Relaxed structures: amorphous Fe52Co28P20

A learned potential made each cell by melting and quenching, and DFT then relaxed it at 0 K.

A cell of the glass, with its volume free (28 Co, 52 Fe and 20 P atoms), relaxed in r2SCAN:
100
Lattice="10.484 0 0 0 10.484 0 0 0 10.484" pbc="T T T"
P 3.764 0.233 0.181
Fe 10.393 1.202 0.281
Co 7.709 2.186 0.3
Co 3.526 3.961 0.307
Fe 1.576 5.415 0.424
Co 9.378 5.962 0.37
P 1.911 7.663 0.461
Co 5.141 2.006 0.557
Co 5.822 8.763 0.721
P 8.119 4.247 0.884
Fe 4.25 6.458 0.973
Fe 8.192 8.221 0.998
P 6.595 0.353 1.085
P 1.439 3.081 1.346
Co 3.307 8.971 1.356
Co 10.311 9.689 1.417
Fe 1.922 0.604 1.858
Fe 6.662 5.928 1.853
Co 0.245 7.394 1.908
Fe 9.544 2.706 2.032
P 5.134 4.077 2.049
Co 8.537 0.463 2.126
Co 4.688 0.191 2.444
Fe 3.587 2.288 2.452
Co 2.821 4.653 2.454
Fe 0.289 4.964 2.475
P 8.77 6.759 2.647
P 4.889 8.066 2.639
Fe 2.404 6.996 2.781
Fe 6.487 1.851 2.88
P 1.376 9.121 3.004
Fe 8.414 4.542 3.225
Fe 7.058 8.474 3.184
Fe 4.724 5.933 3.485
Fe 0.143 0.61 3.608
Co 1.231 2.878 3.574
Fe 9.451 8.84 3.686
Co 3.447 9.125 3.868
Fe 6.275 3.907 4.149
P 7.867 0.068 4.184
Fe 8.793 2.241 4.231
Fe 2.682 0.936 4.348
Co 10.215 6.512 4.362
Fe 1.827 5.371 4.491
Fe 3.616 3.822 4.617
P 4.777 1.835 4.727
Fe 7.606 6.345 4.725
Co 5.642 10.304 4.69
Fe 9.985 4.275 5.051
Fe 5.528 7.937 5.086
Co 3.351 6.945 5.235
Fe 1.404 8.744 5.237
Fe 6.931 1.722 5.667
Co 5.502 5.61 5.671
Co 0.512 1.979 5.759
Fe 7.694 8.876 5.815
P 9.912 8.009 5.938
Fe 9.638 10.402 5.923
P 1.556 3.83 6.135
Fe 7.697 4.173 6.243
Fe 3.612 9.426 6.296
P 1.776 0.357 6.379
Co 5.266 3.299 6.411
P 8.977 2.172 6.573
Co 2.974 2.283 6.632
Fe 1.076 6.054 6.686
Fe 3.482 4.998 6.857
Fe 9.19 6.07 6.925
Co 5.081 0.998 7.046
P 5.751 9.42 7.018
Co 7.085 6.766 7.201
P 2.725 7.572 7.238
Co 10.154 3.767 7.524
Co 4.864 7.319 7.46
Fe 7.681 0.316 7.624
Fe 1.13 9.152 7.706
Fe 8.991 8.583 7.889
Fe 5.834 4.893 7.952
Fe 3.203 0.393 8.346
Fe 1.016 1.677 8.307
Co 6.548 2.53 8.477
Fe 1.955 4.026 8.612
Fe 4.202 2.945 8.679
Fe 8.945 1.985 8.847
P 10.062 10.36 8.847
P 0.111 5.471 8.936
Fe 6.728 8.64 8.88
Fe 8.148 4.565 8.97
Co 1.699 6.949 8.954
Fe 3.825 5.689 9.181
P 8.265 6.943 9.247
Fe 5.693 0.352 9.289
Fe 4.007 8.503 9.391
Co 6.055 6.576 9.763
Fe 10.235 8.22 9.998
Fe 1.643 9.83 9.997
Fe 8.226 10.197 10.122
Co 2.418 1.932 10.235
Fe 10.315 3.59 10.222
Fe 5.913 4.245 10.329

A cell of the glass, with its volume free (28 Co, 52 Fe and 20 P atoms), relaxed in r2SCAN:
100
Lattice="10.4838 0 0 0 10.4838 0 0 0 10.4838" pbc="T T T"
Fe 6.543 4.913 0.029
Fe 3.274 2.923 0.105
Co 7.919 7.072 0.147
P 6.337 8.634 0.147
Fe 5.972 2.626 0.157
Co 5.956 0.256 0.431
P 3.761 0.698 0.521
P 10.403 4.579 0.57
Fe 2.697 7.379 0.621
Co 2.018 9.684 0.661
Co 0.087 6.721 0.77
P 7.964 1.38 0.903
Co 2.166 4.904 0.961
Fe 1.302 1.621 1.171
Fe 5.305 6.938 1.184
P 9.154 8.34 1.409
Fe 9.85 0.145 1.528
Co 9.618 2.775 1.544
Co 4.686 4.159 1.518
Fe 8.539 5.231 1.687
Fe 4.498 9.235 1.72
Fe 4.732 1.551 2.301
Co 0.65 8.713 2.252
Fe 7.02 2.946 2.402
P 6.361 5.247 2.362
Co 2.841 2.958 2.535
P 1.521 6.747 2.51
Fe 7.35 7.371 2.633
Fe 6.865 10.379 2.692
Fe 0.821 4.471 2.824
Fe 2.614 0.271 2.867
Fe 3.532 5.661 2.882
Fe 9.754 6.611 3.343
P 4.976 7.626 3.333
Co 2.868 8.315 3.44
Fe 8.736 1.3 3.531
Fe 8.838 9.135 3.631
P 0.409 10.401 3.616
Co 0.738 2.163 3.682
Fe 8.987 3.888 3.686
Fe 5.036 3.732 3.938
Co 4.835 9.887 4.039
P 5.837 1.45 4.254
Co 7.243 5.384 4.322
Co 2.715 4.012 4.512
Co 3.562 1.647 4.66
Co 1.841 6.252 4.682
Fe 6.605 8.13 4.779
Fe 0.66 8.309 4.794
Fe 0.264 4.589 5.241
Fe 4.405 6.174 5.228
Co 7.25 2.743 5.301
Co 7.252 0.068 5.387
P 8.994 6.228 5.389
Fe 1.927 10.375 5.422
P 9.585 2.609 5.457
P 3.348 8.617 5.531
Fe 9.832 0.276 5.593
Fe 1.517 2.52 5.924
P 6.083 4.535 5.948
Fe 8.908 8.376 5.947
Fe 4.258 3.234 6.409
Fe 4.858 10.38 6.435
Co 2.274 4.853 6.611
Fe 6.919 6.489 6.727
Fe 8.479 4.489 6.814
Co 2.442 7.189 6.903
P 3.009 1.192 7.01
Fe 0.229 6.46 6.992
P 6.999 8.785 6.958
Fe 4.851 8.003 7.15
P 6.618 1.271 7.183
Fe 0.407 9.021 7.182
Fe 8.764 2.052 7.415
Fe 0.173 3.749 7.627
Fe 4.434 5.453 7.581
Fe 0.626 1.024 7.692
Fe 2.697 9.517 7.79
Fe 6.553 3.461 7.945
Fe 8.731 10.203 7.876
Co 2.587 3.046 8.156
Fe 4.73 1.282 8.656
P 7.744 5.661 8.74
Fe 9.107 7.882 8.652
Co 6.217 9.743 8.676
P 3.414 7.25 8.888
P 4.664 3.719 9.046
Fe 1.891 5.333 8.969
Co 9.901 5.553 9.123
Fe 5.892 7.032 9.054
Co 1.106 7.619 9.115
Co 7.343 1.346 9.245
Fe 2.225 0.885 9.394
Fe 0.211 9.737 9.628
Co 9.752 1.386 9.708
Fe 4.111 9.235 9.726
Fe 0.878 3.072 9.821
Fe 8.488 3.527 9.75
Co 4.08 5.519 10.117
Co 8.278 9.726 10.299

A cell of the glass, with its volume free (28 Co, 52 Fe and 20 P atoms), relaxed in r2SCAN:
100
Lattice="10.488 0 0 0 10.488 0 0 0 10.488" pbc="T T T"
Fe 5.767 2.142 0.294
P 8.867 6.392 0.3
Co 10.035 0.872 0.45
P 10.329 3.093 0.432
P 3.645 3.172 0.405
Co 7.533 8.449 0.378
Co 2.887 5.892 0.698
Co 0.886 7.351 0.685
Fe 5.728 10.178 0.715
Fe 9.712 9.056 0.796
Fe 5.205 7.703 0.914
Co 7.881 0.236 1.239
Fe 1.516 10.016 1.205
P 3.704 9.582 1.49
Fe 8.382 2.469 1.591
Fe 1.729 3.817 1.646
Co 9.448 4.716 1.595
Fe 3.498 1.337 1.85
Co 6.383 3.956 1.756
Fe 7.065 6.199 1.877
P 4.773 5.738 1.993
Co 0.8 1.651 2.3
Co 9.152 7.3 2.385
Co 2.966 7.815 2.493
Fe 6.064 1.563 2.634
Fe 0.98 5.897 2.618
Fe 7.209 8.772 2.721
Fe 4.28 3.398 2.763
Fe 0.701 8.443 2.926
Fe 9.737 10.35 2.919
Fe 5.039 9.794 3.256
Co 3.152 5.465 3.443
Fe 2.284 10.378 3.487
P 9.351 5.432 3.617
Co 5.267 7.391 3.555
P 8.075 1.422 3.677
Fe 10.157 3.24 3.712
Fe 7.709 3.9 3.688
Co 5.713 5.096 3.947
Fe 2.075 2.751 4.07
Fe 4.115 1.319 4.331
P 2.027 7.139 4.444
P 8.877 8.65 4.378
P 0.514 0.946 4.562
Fe 7.542 6.57 4.715
Co 10.255 6.972 4.751
Co 5.779 2.924 4.9
Co 6.411 0.596 5.015
Fe 3.56 9.057 5.036
Fe 3.718 4.118 5.236
Fe 1.261 4.859 5.332
Fe 6.38 8.741 5.269
Fe 0.886 9.165 5.349
Co 9.003 0.158 5.388
Co 8.061 2.515 5.608
Fe 9.222 4.701 5.747
Fe 4.733 6.316 5.722
Fe 2.356 0.796 5.986
Fe 10.476 2.438 6.115
Co 6.813 4.743 6.169
P 4.241 2.281 6.456
Co 2.456 7.344 6.559
Fe 8.975 8.346 6.682
Fe 4.76 0.077 6.815
P 4.528 8.287 6.942
Fe 2.226 3.123 7.143
Fe 0.074 6.349 7.073
Co 6.48 7.234 7.134
Fe 0.262 0.144 7.15
P 2.831 5.349 7.183
P 8.678 1.226 7.391
Fe 6.363 2.248 7.387
Co 7.121 10.18 7.365
P 0.186 4.151 7.576
Co 4.64 4.233 7.626
P 0.665 8.417 7.573
Fe 8.395 5.951 7.8
Fe 2.753 9.45 7.83
Co 8.501 3.472 7.856
P 2.009 1.105 8.329
P 6.584 4.634 8.431
P 7.646 8.442 8.587
Fe 4.313 6.624 8.727
Fe 10.419 2.022 8.809
Fe 4.064 2.288 8.826
P 5.749 0.61 9
Fe 1.72 6.822 8.962
Fe 5.377 8.827 9.034
Co 9.04 10.137 9.109
Co 9.659 7.644 9.191
Fe 2.435 4.454 9.315
Fe 0.933 9.6 9.486
Fe 10.442 5.038 9.625
Co 6.795 6.581 9.623
Fe 7.951 1.795 9.669
Fe 3.544 0.155 9.854
Co 7.733 4.187 10.272
Fe 5.142 4.856 10.269
Fe 3.038 8.249 10.287
Fe 1.801 1.831 10.485

A cell of the glass, with its volume free (28 Co, 52 Fe and 20 P atoms), relaxed in r2SCAN:
100
Lattice="10.4959 0 0 0 10.4959 0 0 0 10.4959" pbc="T T T"
Co 8.795 4.179 0.046
Fe 8.766 0.046 0.057
Co 6.343 7.276 0.15
Co 4.056 5.967 0.207
Fe 10.388 6.069 0.229
Fe 4.116 8.743 0.316
Co 3.336 0.584 0.352
Fe 0.485 3.622 0.41
P 8.796 8.032 0.534
Fe 0.883 1.096 0.796
Fe 2.812 2.989 0.809
Fe 5.146 2.148 1.139
Co 0.234 9.132 1.103
Fe 6.935 9.22 1.415
Fe 9.24 2.256 1.542
Fe 8.291 6.158 1.598
P 4.581 4.325 1.661
Fe 1.98 5.121 1.843
Fe 7.075 3.748 1.869
P 3.092 7.082 1.886
Co 7.195 1.071 1.994
Fe 2.459 9.321 1.995
Co 4.935 10.432 2.019
P 9.488 0.027 2.142
Fe 5.924 5.992 2.181
Fe 0.686 7.121 2.384
Fe 4.888 8.151 2.522
Co 1.088 2.914 2.643
Fe 9.855 4.612 2.602
Fe 2.855 1.164 2.691
Co 9.009 8.395 2.823
P 7.014 7.605 3.227
Co 3.397 3.405 3.298
Fe 5.52 1.605 3.608
Fe 0.746 9.569 3.713
Co 3.866 5.805 3.752
P 9.971 2.188 3.92
Fe 5.741 4.221 3.898
Co 7.848 2.784 3.953
Fe 7.839 5.533 4.013
Fe 2.529 7.797 4.047
Co 8.76 0.255 4.098
Fe 6.34 9.694 4.114
Co 3.725 9.945 4.166
Fe 1.524 5.172 4.261
Fe 9.937 6.811 4.446
Fe 5.101 7.638 4.807
P 3.704 1.774 4.938
Fe 1.601 2.606 4.967
P 7.091 1.024 5.302
Fe 7.773 7.875 5.259
P 9.852 9.304 5.478
Co 9.881 3.632 5.607
Fe 3.782 4.144 5.592
Co 10.379 0.989 5.723
P 7.72 4.025 5.758
Co 5.972 2.766 5.95
Co 1.169 7.894 5.876
Fe 4.989 0.228 6.105
Fe 5.992 5.646 6.07
Fe 2.148 0.275 6.193
Fe 3.299 6.397 6.207
P 0.302 5.79 6.27
Co 3.362 8.748 6.282
Co 8.674 5.706 6.575
Fe 7.85 9.906 6.623
Co 1.662 4.213 6.773
Fe 5.613 8.47 6.971
Fe 8.422 2.122 7.122
Fe 3.402 2.258 7.153
Co 9.622 7.949 7.204
P 0.524 2.285 7.324
P 7.471 7.269 7.37
P 5.094 4.047 7.548
Fe 10.098 10.426 7.891
Co 1.674 8.857 7.984
Fe 5.801 1.734 8.179
Fe 7.393 4.059 8.182
Co 3.368 5.11 8.299
Fe 1.1 6.49 8.261
Fe 10.039 4.419 8.356
Fe 3.994 10.266 8.401
Fe 3.608 7.551 8.52
Fe 5.683 6.176 8.552
P 7.763 0.573 8.654
Co 1.758 0.803 8.68
Co 1.765 3.13 8.987
Fe 7.807 8.829 9.018
Fe 8.545 6.379 9.18
P 5.572 8.704 9.179
Fe 9.705 2.043 9.33
P 3.769 2.075 9.377
Fe 10.27 8.407 9.388
Co 5.192 3.836 9.773
P 2.015 5.129 10.007
P 1.856 9.611 10.111
Co 5.954 0.189 10.227
Fe 7.34 2.306 10.23
P 6.827 5.154 10.405
Fe 1.921 7.389 10.452
